Relaxed surfaces of Zr5Pt2In4 (Pnma)

Miller indices refer to the conventional cell with roughly a = 17.5 Å, b = 6.8 Å, c = 7.7 Å. A slab's termination, or an adsorbate's site, needn't be the most stable one. Unless it was free, the lattice is the bulk crystal's, which may come from another functional.

A (011) slab (48 In, 24 Pt and 60 Zr atoms), relaxed in r2SCAN:
132
Lattice="10.3071 0 0 0 17.3599 0 0 0 30.7362" pbc="T T F"
Pt 10.251 3.411 7.802
Zr 2.695 3.74 7.781
Zr 7.849 4.94 7.781
Pt 5.098 5.269 7.802
In 5.667 2.507 7.899
In 0.513 6.173 7.899
Zr 8.505 1.327 8.261
Zr 3.352 7.353 8.261
In 1.288 1.036 8.468
In 6.442 7.644 8.468
Zr 4.132 0.077 9.051
Zr 9.285 8.603 9.051
In 1.828 9.909 9.1
In 6.982 16.131 9.1
Zr 4.973 10.082 9.658
Zr 10.127 15.958 9.658
In 7.854 11.306 9.755
In 2.7 14.733 9.755
Pt 8.11 3.366 9.862
Pt 2.956 5.314 9.862
Zr 0.505 12.538 10.188
Zr 5.659 13.502 10.188
Zr 0.582 3.932 10.368
Zr 5.736 4.748 10.368
Pt 3.306 12.052 10.548
Pt 8.46 13.988 10.548
In 3.423 2.571 10.649
In 8.577 6.109 10.649
Zr 6.313 1.489 10.919
Zr 1.159 7.191 10.919
In 9.431 1.186 11.182
In 4.277 7.494 11.182
Zr 7.021 8.715 11.485
Zr 1.868 17.325 11.485
In 9.954 9.857 11.665
In 4.801 16.183 11.665
Zr 2.738 9.917 12.173
Zr 7.892 16.123 12.173
In 5.563 11.252 12.429
In 0.41 14.788 12.429
Zr 8.289 3.707 12.726
Zr 3.135 4.973 12.726
Pt 5.438 3.376 12.796
Pt 0.285 5.304 12.796
Pt 1.193 12.049 12.765
Pt 6.347 13.991 12.765
Zr 8.653 12.444 12.909
Zr 3.499 13.596 12.909
In 1.105 2.594 13.154
In 6.259 6.086 13.154
Zr 3.879 1.216 13.391
Zr 9.032 7.464 13.391
In 6.921 1.151 13.932
In 1.767 7.529 13.932
Zr 9.868 0.081 14.079
Zr 4.714 8.599 14.079
In 7.478 9.87 14.384
In 2.325 16.169 14.384
Zr 0.284 10.164 14.723
Zr 5.438 15.875 14.723
Pt 3.438 3.372 14.993
Pt 8.591 5.308 14.993
In 3.177 11.253 14.99
In 8.331 14.787 14.99
Zr 6.024 12.638 15.245
Zr 0.871 13.402 15.245
Zr 6.177 3.958 15.491
Zr 1.024 4.722 15.491
In 9.024 2.573 15.747
In 3.871 6.107 15.747
Pt 8.764 12.052 15.743
Pt 3.611 13.988 15.743
Zr 1.611 1.484 16.013
Zr 6.764 7.196 16.013
In 4.724 1.19 16.353
In 9.877 7.489 16.353
Zr 2.334 8.761 16.657
Zr 7.488 17.279 16.657
In 5.281 9.831 16.805
In 0.128 16.209 16.805
Zr 8.323 9.896 17.345
Zr 3.17 16.144 17.345
In 0.79 11.274 17.583
In 5.943 14.766 17.583
Zr 3.549 3.764 17.827
Zr 8.702 4.916 17.827
Pt 6.764 12.056 17.94
Pt 1.61 13.984 17.94
Pt 0.701 3.369 17.972
Pt 5.855 5.311 17.972
Zr 3.913 12.387 18.01
Zr 9.067 13.653 18.01
In 6.638 2.572 18.307
In 1.485 6.108 18.307
Zr 9.464 1.237 18.563
Zr 4.31 7.443 18.563
In 2.248 1.177 19.071
In 7.401 7.503 19.071
Zr 5.18 0.035 19.251
Zr 0.027 8.645 19.251
In 2.771 9.866 19.554
In 7.925 16.174 19.554
Zr 5.889 10.169 19.817
Zr 0.736 15.871 19.817
In 8.778 11.251 20.088
In 3.625 14.789 20.088
Pt 8.896 3.372 20.189
Pt 3.742 5.308 20.189
Zr 1.312 12.612 20.369
Zr 6.466 13.428 20.369
Zr 1.39 3.858 20.548
Zr 6.543 4.822 20.548
Pt 4.092 12.046 20.874
Pt 9.246 13.994 20.874
In 4.348 2.627 20.981
In 9.502 6.053 20.981
Zr 7.229 1.402 21.078
Zr 2.075 7.278 21.078
In 0.066 1.229 21.636
In 5.22 7.451 21.636
Zr 8.07 8.757 21.685
Zr 2.917 17.283 21.685
In 0.607 9.716 22.269
In 5.76 16.324 22.269
Zr 3.697 10.007 22.475
Zr 8.85 16.033 22.475
In 6.535 11.187 22.837
In 1.382 14.853 22.837
Pt 1.951 12.091 22.935
Pt 7.104 13.949 22.935
Zr 9.506 12.42 22.955
Zr 4.353 13.62 22.955

A (001) slab (32 In, 16 Pt and 40 Zr atoms), relaxed in r2SCAN with the first 40 atoms held:
88
Lattice="7.0152 0 0 0 17.3599 0 0 0 30.2262" pbc="T T F"
Zr 1.754 8.555 11.751
Zr 5.261 8.805 11.781
Pt 0.279 3.366 12.133
Pt 3.229 3.366 12.133
In 0.067 11.274 12.256
In 3.44 11.274 12.256
Zr 5.261 1.502 12.745
Zr 1.754 1.191 12.849
In 3.644 16.182 13.287
In 6.879 16.182 13.287
Zr 1.754 13.685 13.421
Zr 5.261 4.677 13.562
Zr 5.261 13.357 13.746
Zr 1.754 5.005 13.887
In 3.644 7.502 14.021
In 6.879 7.502 14.021
Zr 1.754 9.871 14.459
Zr 5.261 10.182 14.563
In 0.067 2.594 15.051
In 3.44 2.594 15.051
Pt 0.279 12.046 15.175
Pt 3.229 12.046 15.175
Zr 5.261 0.125 15.526
Zr 1.754 17.235 15.557
Pt 3.787 5.314 15.909
Pt 6.736 5.314 15.909
In 3.575 14.766 16.032
In 6.948 14.766 16.032
Zr 1.754 7.178 16.52
Zr 5.261 7.489 16.625
In 0.136 9.858 17.063
In 3.371 9.858 17.063
Zr 5.261 12.355 17.196
Zr 1.754 4.003 17.338
Zr 1.754 12.683 17.521
Zr 5.261 3.675 17.663
In 0.136 1.178 17.796
In 3.371 1.178 17.796
Zr 5.261 16.169 18.234
Zr 1.754 15.858 18.339
In 0.005 2.572 7.486
In 3.503 2.572 7.486
Zr 1.754 0.049 8.041
Zr 5.261 0.132 8.03
In 3.601 14.8 8.41
In 6.922 14.8 8.41
Pt 3.659 5.271 8.487
Pt 6.864 5.271 8.487
Zr 1.754 7.229 9.069
Zr 5.261 7.443 9.113
In 0.163 9.948 9.305
In 3.345 9.948 9.305
Zr 1.754 3.903 9.791
Zr 5.261 12.316 9.812
Zr 1.754 12.656 9.987
Zr 5.261 3.78 10.083
In 0.09 1.172 10.26
In 3.417 1.172 10.26
Zr 5.261 16.146 10.735
Zr 1.754 15.843 10.826
In 3.539 6.118 11.338
In 6.984 6.118 11.338
Pt 3.762 13.989 11.378
Pt 6.76 13.989 11.378
In 3.608 6.126 18.775
In 6.915 6.126 18.775
Pt 3.773 13.989 18.937
Pt 6.75 13.989 18.937
Zr 1.754 8.543 19.343
Zr 5.261 8.79 19.341
In 0.049 11.225 19.716
In 3.459 11.225 19.716
Pt 0.241 3.317 19.764
Pt 3.266 3.317 19.764
Zr 5.261 1.437 20.277
Zr 1.754 1.153 20.425
Zr 5.261 4.755 20.919
Zr 1.754 13.627 20.901
Zr 1.754 5.195 21.002
In 3.658 16.158 21.034
In 6.865 16.158 21.034
Zr 5.261 13.414 21.209
In 3.697 7.417 21.792
In 6.826 7.417 21.792
Zr 1.754 9.901 21.951
Zr 5.261 10.173 21.977
Pt 0.211 12.041 22.558
Pt 3.296 12.041 22.558

A (301) slab (48 In, 24 Pt and 60 Zr atoms), relaxed in r2SCAN:
132
Lattice="7.0152 0 0 0 28.5409 0 0 0 30.1186" pbc="T T F"
Zr 1.754 2.16 7.86
In 3.554 4.793 8.14
In 6.969 4.793 8.14
Zr 5.261 2.151 8.244
In 0.1 24.993 8.252
In 3.407 24.993 8.252
Zr 5.261 7.296 8.512
In 0.096 28.203 8.528
In 3.412 28.203 8.528
Zr 1.754 7.193 8.878
In 3.551 9.547 9.768
In 6.972 9.547 9.768
Zr 5.261 23.237 9.768
Zr 1.754 22.999 9.875
Pt 0.258 2.516 9.992
Pt 3.25 2.516 9.992
Pt 0.112 17.276 10.317
Pt 3.396 17.276 10.317
Zr 5.261 19.282 10.26
Zr 5.261 11.902 10.425
Zr 1.754 19.527 10.407
Zr 5.261 26.326 10.365
Zr 1.754 26.196 10.492
Pt 3.788 6.692 10.625
Pt 6.734 6.692 10.625
Zr 1.754 11.872 10.589
In 0.078 14.401 10.566
In 3.43 14.401 10.566
Zr 1.754 4.763 10.882
Zr 5.261 4.321 10.952
Pt 3.714 21.414 11.017
Pt 6.809 21.414 11.017
Zr 5.261 0.859 11.056
Zr 1.754 0.585 11.19
Zr 1.754 8.106 12.09
Zr 5.261 16.608 12.147
Zr 1.754 16.509 12.231
In 3.517 24.258 12.167
In 7.006 24.258 12.167
Zr 5.261 8.208 12.495
In 3.618 27.289 12.748
In 6.905 27.289 12.748
In 0.143 2.649 12.812
In 3.365 2.649 12.812
In 3.528 10.827 12.812
In 6.995 10.827 12.812
In 3.565 19.163 12.834
In 6.958 19.163 12.834
Zr 5.261 13.405 13.049
Zr 1.754 21.779 13.036
In 0.069 5.731 13.334
In 3.439 5.731 13.334
Zr 1.754 13.315 13.398
Zr 5.261 21.952 13.411
Zr 5.261 0.803 14.338
Zr 1.754 0.529 14.55
Pt 0.268 8.502 14.452
Pt 3.239 8.502 14.452
In 3.595 15.487 14.555
In 6.928 15.487 14.555
Zr 5.261 25.24 14.675
Zr 1.754 25.672 14.696
Pt 0.277 23.306 14.889
Pt 3.231 23.306 14.889
Zr 5.261 3.795 14.96
Zr 1.754 17.941 15.023
Zr 5.261 18.022 15.095
Zr 1.754 3.628 15.159
Pt 3.784 12.658 15.23
Pt 6.738 12.658 15.23
Zr 5.261 10.291 15.422
Zr 1.754 10.724 15.444
Zr 5.261 6.893 15.569
In 0.087 20.477 15.563
In 3.421 20.477 15.563
Pt 3.776 27.461 15.667
Pt 6.747 27.461 15.667
Zr 1.754 6.619 15.781
Zr 1.754 14.011 16.707
Zr 5.261 22.649 16.72
In 3.576 1.691 16.784
In 6.947 1.691 16.784
Zr 5.261 14.185 17.082
Zr 1.754 22.558 17.069
In 3.65 4.774 17.307
In 6.872 4.774 17.307
In 0.057 16.801 17.285
In 3.45 16.801 17.285
In 0.021 25.137 17.306
In 3.487 25.137 17.306
In 0.11 8.675 17.37
In 3.398 8.675 17.37
Zr 1.754 27.755 17.623
Zr 5.261 19.454 17.887
In 0.009 11.706 17.952
In 3.499 11.706 17.952
Zr 1.754 19.356 17.971
Zr 5.261 27.857 18.029
Zr 5.261 6.837 18.928
Zr 1.754 6.564 19.063
Pt 0.206 14.55 19.101
Pt 3.301 14.55 19.101
Zr 5.261 2.66 19.237
Zr 1.754 3.102 19.166
Pt 0.281 0.731 19.493
Pt 3.227 0.731 19.493
Zr 5.261 24.091 19.53
Zr 5.261 9.767 19.627
In 3.585 21.563 19.552
In 6.937 21.563 19.552
Zr 5.261 16.437 19.712
Zr 1.754 24.062 19.694
Zr 1.754 9.638 19.753
Pt 3.62 18.688 19.801
Pt 6.903 18.688 19.801
Zr 1.754 16.681 19.858
Pt 3.765 4.907 20.127
Pt 6.757 4.907 20.127
Zr 5.261 12.965 20.244
Zr 1.754 12.726 20.351
In 0.043 26.417 20.35
In 3.464 26.417 20.35
Zr 5.261 0.23 21.24
Zr 1.754 0.126 21.607
In 3.604 7.761 21.591
In 6.919 7.761 21.591
Zr 1.754 5.271 21.875
In 3.608 10.971 21.867
In 6.915 10.971 21.867
In 0.046 2.63 21.978
In 3.461 2.63 21.978
Zr 5.261 5.262 22.259

A (111) slab (48 In, 24 Pt and 60 Zr atoms), relaxed in r2SCAN with the first 54 atoms held:
132
Lattice="10.3071 0 0 4.7746 18.1047 0 0 0 29.9778" pbc="T T F"
Zr 5.056 7.75 11.892
Zr 1.235 4.518 12.226
In 7.985 8.731 12.428
In 4.352 4.739 12.622
Zr 8.699 16.173 12.922
Pt 5.453 0.322 12.971
Zr 8.317 0.651 12.95
Zr 10.808 9.991 13.136
In 5.938 17.594 13.068
Zr 3.164 1.926 13.328
Zr 7.094 5.892 13.316
Zr 5.655 10.636 13.327
In 7.092 13.593 13.292
Zr 4.35 14.939 13.337
In 13.139 12.078 13.419
Pt 10.606 2.19 13.524
Pt 3.224 9.233 13.45
Zr 10.209 13.193 13.503
In 11.708 15.994 13.482
In 10.043 6.857 13.769
Pt 8.378 11.101 14.003
In 6.317 2.836 14.059
Zr 2.745 6.702 14.336
Zr 9.078 4.107 14.71
In 5.506 7.973 14.987
Pt 8.22 17.814 15.043
In 1.78 3.953 15.277
Pt 11.524 8.62 15.522
Zr 6.388 15.722 15.543
Pt 8.599 1.577 15.596
In 4.89 12.92 15.564
In 13.766 16.836 15.627
Zr 6.168 0.173 15.72
Zr 4.729 4.917 15.73
Zr 8.659 8.884 15.719
Zr 12.247 13.976 15.71
In 9.506 15.321 15.755
Zr 1.015 0.819 15.911
In 10.66 11.321 15.978
Zr 3.506 10.159 16.096
Pt 6.37 10.487 16.075
Zr 7.899 12.741 16.124
In 7.47 6.071 16.425
In 3.837 2.079 16.618
Zr 10.588 6.291 16.82
Zr 6.767 3.059 17.154
In 3.211 7.272 17.356
In 9.885 3.28 17.55
Zr 3.924 14.714 17.85
Pt 5.453 16.968 17.899
Zr 8.317 17.297 17.878
In 11.47 16.135 17.996
Zr 6.034 8.532 18.064
In 12.624 12.134 18.22
In 12.573 10.159 7.73
In 5.788 0.847 8.065
In 11.806 15.037 8.149
Zr 13.383 17.709 8.065
Pt 10.365 1.761 8.183
In 6.154 17.396 8.17
Zr 2.828 2.052 8.255
In 7.506 13.607 8.288
Zr 5.286 11.365 8.401
Zr 10.457 12.247 8.502
Zr 8.982 16.344 8.462
Zr 11.777 7.386 8.575
In 4.443 8.267 8.608
Zr 8.116 3.353 8.68
Pt 5.303 3.507 8.703
Pt 8.065 10.902 8.676
Zr 4.628 14.735 8.675
In 11.13 4.435 8.859
Pt 13.247 12.603 9.006
Zr 7.446 8.335 9.331
Zr 3.647 5.472 9.7
In 10.245 9.446 9.969
Pt 8.197 1.16 10.136
In 6.618 5.551 10.129
Pt 5.948 10.074 10.625
In 9.619 14.386 10.617
In 3.451 0.161 10.704
Pt 3.026 3.036 10.688
Zr 11.142 17.163 10.658
Zr 0.616 1.653 10.781
Zr 9.471 6.43 10.75
Zr 3.077 10.368 10.813
Zr 6.693 15.484 10.782
In 14.271 16.79 10.828
Zr 5.798 2.329 11.008
Pt 11.139 11.966 11.107
In 5.133 12.828 11.095
Zr 12.674 14.215 11.137
Zr 8.306 11.588 11.211
In 1.974 7.481 11.496
In 8.616 3.591 11.736
Zr 2.348 4.454 18.246
Zr 8.698 0.472 18.259
Zr 11.198 9.171 18.282
Zr 9.91 13.447 18.253
Pt 8.776 7.798 18.357
In 8.376 10.664 18.353
Zr 5.453 11.771 18.393
In 6.966 14.529 18.41
Pt 5.863 0.737 18.455
In 5.283 5.388 18.668
In 1.543 1.363 18.936
Pt 3.646 9.687 18.907
Zr 8.333 5.311 19.331
Zr 4.344 2.636 19.591
Pt 13.677 16.343 20.025
In 11.041 6.47 20.218
Zr 11.979 14.224 20.35
Pt 6.633 7.176 20.446
Pt 3.756 0.068 20.532
In 7.468 2.542 20.461
Zr 10.456 3.472 20.538
Zr 3.814 7.494 20.514
Zr 6.189 16.682 20.521
Zr 7.616 12.594 20.582
In 9.083 15.379 20.66
Zr 11.283 17.607 20.727
Zr 8.946 8.72 20.817
In 10.443 11.538 20.842
In 4.794 13.896 20.847
Pt 11.79 9.097 20.854
In 6.019 9.908 20.986
Zr 3.246 11.225 20.995
In 9.629 0.624 21.402
In 2.847 4.663 21.547
Zr 5.854 4.899 21.548
Zr 2.148 1.726 21.867
In 5.137 1.963 22.453

A (210) slab (32 In, 16 Pt and 40 Zr atoms), relaxed in r2SCAN:
88
Lattice="7.5514 0 0 0 22.3207 0 0 0 25.0722" pbc="T T F"
In 6.088 0.935 7.85
Zr 4.862 8.996 7.844
In 5.239 12.096 7.85
Zr 6.465 20.156 7.844
Pt 4.195 6.31 7.954
In 7.102 6.99 7.98
Pt 7.133 17.47 7.954
In 4.225 18.151 7.98
Zr 5.912 4.19 8.261
Zr 5.415 15.351 8.261
In 3.276 2.122 8.526
In 0.499 13.283 8.526
Zr 7.459 10.161 8.578
Zr 3.868 21.321 8.578
Zr 1.853 5.012 8.817
In 2.154 8.153 8.782
Zr 1.923 16.172 8.817
In 1.622 19.313 8.782
Zr 1.111 0.025 9.215
Zr 2.665 11.185 9.215
Pt 0.369 2.666 9.289
Pt 3.407 13.826 9.289
Pt 4.139 4.345 10.261
Pt 7.188 15.505 10.261
Zr 4.799 7.007 10.382
Zr 6.528 18.167 10.382
In 5.253 10.039 10.594
In 6.074 21.199 10.594
Zr 5.603 2.059 10.912
Zr 5.724 13.219 10.912
In 7.107 4.892 10.975
In 4.22 16.053 10.975
Zr 0.059 8.003 11.157
Zr 3.717 19.163 11.157
Zr 2.13 2.845 11.473
In 0.474 11.102 11.451
Zr 1.646 14.006 11.473
In 3.302 22.262 11.451
Pt 0.396 0.721 11.717
Pt 3.379 11.881 11.717
In 2.25 6.03 11.773
In 1.526 17.19 11.773
Zr 2.768 9.138 12.086
Zr 1.007 20.298 12.086
Zr 4.783 4.636 12.986
Zr 6.544 15.797 12.986
In 5.302 7.745 13.3
In 6.026 18.905 13.3
Pt 4.172 1.893 13.355
Pt 7.155 13.054 13.355
In 7.077 2.673 13.621
Zr 5.421 10.929 13.599
In 4.25 13.833 13.621
Zr 5.906 22.09 13.599
Zr 7.492 5.772 13.916
Zr 3.835 16.932 13.916
In 0.444 8.882 14.097
In 3.331 20.043 14.097
Zr 1.828 0.556 14.16
Zr 1.948 11.716 14.16
In 2.298 3.735 14.478
In 1.477 14.896 14.478
Zr 2.752 6.768 14.69
Zr 1.023 17.928 14.69
Pt 3.413 9.43 14.811
Pt 0.363 20.59 14.811
Pt 7.182 11.109 15.783
Pt 4.145 22.269 15.783
Zr 4.887 2.589 15.857
Zr 6.44 13.75 15.857
In 5.397 5.621 16.29
Zr 5.698 8.763 16.256
In 5.93 16.782 16.29
Zr 5.629 19.923 16.256
In 7.052 0.492 16.546
Zr 0.093 3.614 16.495
In 4.275 11.652 16.546
Zr 3.683 14.774 16.495
Zr 1.639 9.584 16.811
Zr 2.136 20.745 16.811
In 0.45 6.784 17.092
Pt 3.357 7.465 17.118
In 3.326 17.945 17.092
Pt 0.419 18.625 17.118
In 2.312 1.679 17.222
Zr 2.689 4.778 17.228
In 1.464 12.839 17.222
Zr 1.087 15.939 17.228

A (211) slab (48 In, 24 Pt and 60 Zr atoms), relaxed in r2SCAN:
132
Lattice="10.3071 0 0 -0.7579 20.1749 0 0 0 28.7181" pbc="T T F"
Pt 3.375 6.357 7.774
Zr 0.654 6.985 7.788
Zr 2.77 3.715 8.017
In 1.844 0.782 8.138
Zr 5.764 7.69 8.077
In 2.845 9.108 8.122
In 7.063 10.511 8.331
In 5.632 4.528 8.578
Pt 8.506 7.871 8.577
Zr -0.119 10.036 8.782
Zr 4.257 11.71 8.907
In 1.402 12.778 8.927
Zr 8.595 13.103 8.882
In 3.125 18.735 8.975
Zr 4.603 1.533 9.062
In 5.822 14.409 9.208
In 7.509 2.349 9.474
Pt 1.161 5.085 9.545
Pt 0.019 15.145 9.51
Zr 2.862 15.517 9.577
Zr 8.649 5.335 9.756
Zr 6.012 19.468 9.825
In 9.046 19.637 9.802
Zr 0.218 2.525 10.1
Zr 8.034 16.659 10.29
Zr 3.55 6.387 10.421
Pt 5.215 16.932 10.355
Pt 6.358 6.74 10.472
In 4.845 9.278 10.575
In 0.372 7.632 10.702
In 0.799 17.532 10.749
In 3.119 3.32 11.044
Zr 7.889 8.944 11.005
Zr 1.918 10.302 10.99
Zr 2.246 0.364 11.161
In 9.486 11.548 11.345
Zr 6.368 11.968 11.265
Pt 8.169 14.114 11.274
In 3.453 13.035 11.529
In 5.258 1.144 11.881
Zr 6.027 4.297 11.875
Pt 8.761 3.592 11.995
Zr 0.612 14.452 11.971
Zr 3.545 18.441 12.005
Zr 8.304 0.937 12.218
Pt 3.052 15.8 12.211
Zr 0.869 5.016 12.347
Zr 5.788 15.051 12.374
In 6.58 18.231 12.583
In 8.334 6.332 12.754
Pt 3.629 5.263 13.035
In 2.341 7.858 12.969
Zr 5.452 7.414 13.067
Zr 9.535 19.014 13.091
In 0.728 2.002 13.212
Zr 3.892 10.47 13.225
Zr 9.865 9.13 13.311
In 8.614 16.064 13.426
In 6.932 10.124 13.693
In 1.124 11.802 13.722
Pt 5.452 12.634 13.797
Pt 6.747 2.471 13.916
Zr 8.329 12.96 13.912
Zr 1.24 16.882 14.054
In 1.951 19.955 14.141
Zr 3.883 2.712 14.21
Zr 3.165 14.07 14.509
In 4.339 17.002 14.577
Zr 5.05 20.075 14.664
Zr 9.027 3.822 14.806
Pt 0.301 14.311 14.802
Pt 1.596 4.148 14.921
In 5.925 4.98 14.996
In 0.116 6.658 15.025
In 8.741 0.718 15.292
Zr 7.491 7.652 15.407
Zr 3.157 6.312 15.493
In 6.32 14.78 15.506
Zr 7.062 17.943 15.627
In 4.707 8.924 15.749
Zr 1.597 9.369 15.651
Pt 3.419 11.519 15.683
In 9.022 10.45 15.964
In -0.29 18.726 16.135
Zr 1.26 1.731 16.344
Zr 6.18 11.766 16.371
Pt 3.997 0.982 16.507
Zr 9.051 15.845 16.501
Zr 6.436 2.33 16.747
Pt 8.594 13.19 16.723
Zr 2.745 18.516 16.713
Zr 1.021 12.485 16.843
In 1.79 15.638 16.837
In 3.595 3.747 17.189
Pt 9.186 2.668 17.444
In 7.869 5.234 17.374
Zr 0.681 4.814 17.453
Zr 4.802 16.418 17.557
Zr 5.131 6.48 17.729
Zr 9.466 7.838 17.713
In 3.929 13.462 17.675
In 6.676 9.15 18.016
In 5.491 19.425 17.969
In 2.203 7.504 18.143
Pt 0.69 10.042 18.246
Zr 3.498 10.395 18.297
Zr 9.321 0.124 18.428
Pt 1.076 20.025 18.363
Zr 6.831 14.257 18.618
In 7.551 17.32 18.917
Zr 0.278 17.489 18.893
Zr 8.706 11.447 18.962
Zr 4.186 1.265 19.141
Pt 7.029 1.637 19.208
Pt 5.887 11.697 19.173
In -0.461 14.433 19.244
In 1.227 2.373 19.51
Zr 2.445 15.249 19.656
In 3.165 18.222 19.743
Zr 8.761 3.679 19.836
In 5.647 4.004 19.791
Zr 2.791 5.072 19.811
Zr 7.167 6.746 19.936
Pt 8.849 8.911 20.141
In 1.416 12.254 20.14
In -0.015 6.271 20.388
In 4.204 7.674 20.597
Zr 1.284 9.092 20.641
In 5.204 16 20.58
Zr 4.278 13.067 20.701
Zr 6.394 9.797 20.93
Pt 3.673 10.425 20.944

A (201) slab (32 In, 16 Pt and 40 Zr atoms), relaxed in r2SCAN with the first 32 atoms held:
88
Lattice="7.0152 0 0 0 23.01 0 0 0 26.1136" pbc="T T F"
In 0.067 21.461 11.218
In 3.44 21.461 11.218
Zr 5.261 8.812 11.567
Zr 1.754 8.509 11.692
In 3.575 3.563 11.775
In 6.948 3.563 11.775
Zr 1.754 1.015 12.018
Zr 5.261 12.179 12.127
Zr 1.754 12.64 12.157
Pt 3.787 14.567 12.375
Pt 6.736 14.567 12.375
In 3.644 17.457 12.363
In 6.879 17.457 12.363
Zr 5.261 0.981 12.479
In 3.644 6.433 12.916
In 6.879 6.433 12.916
Zr 5.261 19.91 13.197
Zr 1.754 19.742 13.384
In 0.136 10.208 13.665
In 3.371 10.208 13.665
Zr 1.754 15.661 14.103
Pt 0.279 2.074 14.207
Pt 3.229 2.074 14.207
In 0.136 22.195 14.218
In 3.371 22.195 14.218
Zr 5.261 4.001 14.425
Zr 1.754 4.462 14.455
Zr 5.261 15.627 14.563
In 0.067 13.078 14.806
In 3.44 13.078 14.806
Zr 5.261 8.133 14.89
Zr 1.754 7.83 15.015
Zr 5.261 14.865 7.622
Zr 1.754 14.855 7.879
In 0.115 5.108 8.001
In 3.392 5.108 8.001
In 0.037 17.29 8.202
In 3.471 17.29 8.202
Pt 0.145 20.146 8.559
Pt 3.363 20.146 8.559
Zr 1.754 10.776 8.658
Zr 5.261 22.113 8.837
In 0.142 8.15 8.896
In 3.365 8.15 8.896
Zr 1.754 22.417 8.913
Zr 5.261 10.6 9.035
Zr 1.754 2.856 9.242
Zr 5.261 3.101 9.156
In 3.588 13.222 9.57
In 6.935 13.222 9.57
Pt 3.731 1.058 10.01
Pt 6.792 1.058 10.01
Zr 5.261 19.103 10.166
Zr 5.261 5.972 10.334
Zr 1.754 18.909 10.294
Zr 5.261 15.737 10.388
Zr 1.754 5.78 10.486
Pt 0.263 10.63 10.833
Pt 3.244 10.63 10.833
Zr 1.754 15.574 10.763
In 3.518 18.177 15.25
In 7.005 18.177 15.25
Pt 3.771 6.027 15.725
Pt 6.752 6.027 15.725
Zr 5.261 1.104 15.894
Zr 5.261 10.862 16.089
Zr 1.754 1.058 16.249
Zr 1.754 10.689 16.23
Zr 5.261 20.591 16.173
Zr 1.754 20.594 16.395
Pt 0.221 15.598 16.563
Pt 3.287 15.598 16.563
In 3.516 3.419 17.119
In 7.007 3.419 17.119
Zr 5.261 13.801 17.34
Zr 1.754 13.568 17.433
Zr 1.754 5.991 17.524
Zr 5.261 17.268 17.597
In 3.616 8.515 17.68
In 6.906 8.515 17.68
Zr 1.754 17.548 17.732
Zr 5.261 5.926 17.896
Pt 3.649 19.497 17.986
Pt 6.874 19.497 17.986
In 3.657 22.421 17.954
In 6.866 22.421 17.954
In 3.618 11.557 18.563
In 6.904 11.557 18.563

A (101) slab (32 In, 16 Pt and 40 Zr atoms), relaxed in r2SCAN with the first 39 atoms held:
88
Lattice="7.0152 0 0 0 18.9312 0 0 0 29.4985" pbc="T T F"
Pt 3.787 4.297 12.032
Pt 6.736 4.297 12.032
In 0.136 18.683 11.951
In 3.371 18.683 11.951
Zr 1.754 16.009 12.523
Zr 5.261 16.336 12.495
Pt 3.787 14.056 12.706
Pt 6.736 14.056 12.706
In 3.644 7.057 12.891
In 6.879 7.057 12.891
In 0.067 11.22 13.004
In 3.44 11.22 13.004
In 0.067 2.146 13.903
In 3.44 2.146 13.903
Zr 1.754 4.82 14.009
Zr 5.261 4.649 14.439
Zr 5.261 9.145 14.425
Zr 1.754 13.424 14.539
Zr 1.754 18.381 14.524
Zr 5.261 18.623 14.453
Zr 1.754 8.928 14.552
Zr 5.261 13.253 14.968
In 3.575 15.927 15.074
In 6.948 15.927 15.074
In 3.575 6.853 15.973
In 6.948 6.853 15.973
In 0.136 11.016 16.086
In 3.371 11.016 16.086
Pt 0.279 4.017 16.272
Pt 3.229 4.017 16.272
Zr 1.754 1.737 16.482
Zr 5.261 2.064 16.454
Pt 0.279 13.776 16.945
Pt 3.229 13.776 16.945
In 3.644 18.321 17.026
In 6.879 18.321 17.026
Zr 5.261 9.018 17.433
Zr 1.754 8.775 17.653
Zr 5.261 15.547 17.732
Zr 5.261 6.025 7.643
Zr 1.754 5.95 7.923
In 3.598 3.741 8.853
In 6.925 3.741 8.853
In 0.024 8.166 8.89
In 3.483 8.166 8.89
Pt 0.146 0.988 9.5
Pt 3.362 0.988 9.5
Zr 1.754 17.685 9.575
Zr 5.261 17.963 9.55
In 3.644 15.262 9.929
In 6.879 15.262 9.929
Pt 0.143 10.782 10.082
Pt 3.365 10.782 10.082
Zr 5.261 5.989 10.513
Zr 1.754 5.761 10.822
Zr 5.261 12.653 10.821
Zr 1.754 12.931 10.993
Zr 5.261 2.167 11.099
Zr 1.754 2.58 11.151
Zr 1.754 9.07 11.339
Zr 5.261 9.298 11.291
Zr 1.754 15.966 17.851
Zr 5.261 5.075 17.961
Zr 1.754 5.455 18.187
Zr 5.261 12.317 18.327
Zr 1.754 12.079 18.584
In 0.126 2.794 18.911
In 3.382 2.794 18.911
Pt 3.782 7.271 18.892
Pt 6.741 7.271 18.892
Zr 1.754 0.1 19.358
Zr 5.261 0.463 19.364
Pt 3.776 17.105 19.584
Pt 6.746 17.105 19.584
In 3.685 10.138 20.073
In 6.838 10.138 20.073
In 0.064 14.196 20.055
In 3.443 14.196 20.055
Zr 1.754 7.802 20.628
In 0.101 5.119 21.028
In 3.406 5.119 21.028
Zr 5.261 7.639 21.036
Zr 1.754 16.629 21.278
Zr 1.754 2.488 21.408
Zr 5.261 2.721 21.392
Zr 5.261 16.403 21.615
In 3.615 0.091 22.115
In 6.907 0.091 22.115
